Relaxed structures from a DFT study of C on N's site next to interstitial O in Si3N4 (P63/m); on the N site with 3 Si at a mean 1.73 Å

They can include metastable forms, forms that only their symmetry keeps from distorting, and reference structures, such as a clean host or a free molecule. Many lattices were held, and may come from another functional. Learned potentials proposed many of the starting structures, and made any amorphous part.

A supercell with the defect (1 C, 95 N, 1 O and 72 Si atoms, charge +2, net moment 1 μB), relaxed in HSE06:
169
Lattice="0 -13.173 0 11.4082 -6.5865 0 -3.8027 6.5865 11.6245" pbc="T T T"
N 8.709 -15.401 0.724
Si 10.064 -14.328 0.728
N 5.28 -12.884 0.733
N 1.369 -11.195 0.713
N 8.949 -11.222 0.733
Si -0.223 -10.494 0.72
Si 7.382 -10.48 0.724
N 0.019 -8.79 0.732
N 4.815 -8.751 0.722
N 7.587 -8.77 0.718
Si 1.601 -8.12 0.725
Si 9.172 -8.107 0.721
Si 6.214 -7.733 0.715
N 1.369 -6.396 0.717
N 9.02 -6.385 0.724
N 5.157 -4.594 0.715
Si 3.503 -4.181 0.7
N 0.8 -2.127 0.704
Si 2.082 -1.057 0.691
Si 5.715 -14.52 0.893
O 3.251 -2.392 0.855
C 4.245 -2.079 1.754
N 2.329 -13.358 2.132
N 10.391 -17.585 2.179
Si 8.002 -15.877 2.227
N 10.006 -13.395 2.196
Si 5.19 -11.95 2.192
Si 9.778 -11.675 2.187
Si 2.203 -11.602 2.166
N 3.794 -10.957 2.182
N 6.585 -10.953 2.193
Si 4.019 -9.237 2.182
N 9.979 -8.573 2.194
N 2.44 -8.54 2.183
N 6.188 -6.78 2.17
Si 1.307 -5.49 2.19
Si 9.001 -5.448 2.178
Si 6.046 -5.062 2.17
N 2.779 -4.55 2.19
N -0.031 -4.409 2.18
N 7.625 -4.386 2.174
Si 0.127 -2.701 2.186
N 6.605 -14.9 2.299
N 3.931 -2.181 3.174
N 5.204 -12.922 3.643
N 1.375 -11.207 3.625
N 8.968 -11.212 3.645
Si -0.213 -10.497 3.637
Si 7.394 -10.48 3.649
N 0.042 -8.793 3.643
N 7.592 -8.768 3.648
N 4.817 -8.749 3.639
Si 9.175 -8.103 3.646
Si 6.218 -7.73 3.634
N 9.018 -6.381 3.633
N 5.219 -4.604 3.626
Si 3.621 -4.025 3.59
N 1.038 -2.201 3.601
Si 2.364 -1.114 3.575
N 8.77 -15.438 3.703
Si 5.623 -14.57 3.655
Si 10.091 -14.329 3.664
Si 1.617 -8.118 3.651
N 1.381 -6.4 3.652
N 2.796 -4.383 5.045
N 2.427 -0.224 5.035
Si 5.184 -11.984 5.109
Si 2.22 -11.645 5.07
N 3.802 -10.966 5.086
N 6.588 -10.984 5.098
Si 4.02 -9.249 5.1
N 2.439 -8.552 5.11
N -1.384 -6.789 5.107
N 6.191 -6.79 5.09
Si 1.374 -5.432 5.086
Si 9.003 -5.44 5.087
Si -1.591 -5.067 5.094
Si 6.038 -5.073 5.099
N 0.005 -4.386 5.079
N 7.62 -4.399 5.093
Si 0.211 -2.676 5.084
Si 7.881 -2.701 5.112
N -1.367 -1.967 5.08
N 6.287 -1.95 5.105
N -1.005 2.163 5.089
N 3.82 -2.191 6.414
N 5.206 -12.959 6.539
N 1.378 -11.222 6.522
N 8.984 -11.208 6.545
Si -0.204 -10.505 6.537
Si 7.401 -10.494 6.55
N 7.61 -8.78 6.542
Si 9.201 -8.109 6.538
Si 6.226 -7.743 6.546
N 1.433 -6.374 6.54
N 9.019 -6.385 6.535
N 5.184 -4.613 6.532
Si 3.606 -3.91 6.519
N 1.028 -2.175 6.525
Si 5.409 -1.502 6.538
Si 2.427 -1.158 6.513
N 8.644 -15.352 6.566
N 0.012 -8.787 6.57
N 4.819 -8.757 6.556
Si 1.602 -8.104 6.566
Si -1.364 -7.743 6.557
Si 5.181 -12.008 7.995
N 3.8 -10.971 7.994
N 6.586 -10.999 7.993
Si 4.007 -9.255 8.01
N 2.415 -8.555 8.04
N -1.395 -6.799 8.011
N 6.19 -6.795 7.997
Si 1.389 -5.429 7.992
Si -1.585 -5.068 7.994
Si 6.008 -5.073 7.995
N 0.007 -4.394 7.99
N 2.784 -4.394 7.966
N 7.598 -4.392 7.991
Si 0.212 -2.676 7.984
Si 7.807 -2.679 7.993
N -1.372 -1.977 7.986
N 6.221 -1.969 7.986
N 2.397 -0.207 7.962
Si -2.431 1.149 7.983
Si 2.216 1.52 7.975
N -1.022 2.174 7.989
Si 7.389 -10.503 9.444
N 7.598 -8.791 9.449
Si -1.398 -7.759 9.447
Si 6.223 -7.746 9.448
N -2.427 -4.61 9.439
N 5.158 -4.623 9.439
Si 3.586 -3.895 9.423
N 1.01 -2.169 9.436
N 3.78 -2.182 9.388
Si -2.219 -1.536 9.434
Si 5.361 -1.509 9.421
Si 2.404 -1.147 9.424
N -2.43 0.185 9.424
N 5.199 0.212 9.44
N 1.374 1.974 9.432
Si -0.214 2.66 9.433
N 4.814 -8.762 9.463
Si 1.592 -8.097 9.508
N 1.415 -6.373 9.459
N -2.806 4.401 9.456
N -0.006 -8.792 9.556
Si 5.184 -12.024 10.896
N 3.797 -10.981 10.909
N 6.586 -11.009 10.895
Si 4.042 -9.276 10.923
N -1.45 -6.787 10.893
N 6.194 -6.797 10.903
Si 1.397 -5.392 10.885
Si 5.97 -5.082 10.898
Si -1.592 -5.034 10.885
N 0 -4.384 10.899
N 2.782 -4.369 10.881
N 7.563 -4.404 10.892
Si 0.21 -2.663 10.891
Si 7.718 -2.695 10.857
N -1.375 -1.967 10.891
N 6.156 -1.99 10.87
N 2.377 -0.198 10.885
Si -2.499 1.112 10.872
Si 2.216 1.522 10.872
N -1.056 2.098 10.858
N 2.445 -8.53 10.99
